Relaxed crystal structures

CoRu2B (Pnma), relaxed in r2SCAN:
{"group": "Pnma", "cell": {"a": 5.271, "b": 7.058, "c": 4.734}, "sites": [["Ru", "8d", 0.189, 0.0604, 0.3399], ["Co", "4c", 0.0273, 0.25, 0.8612], ["B", "4c", 0.8822, 0.25, 0.4601]]}
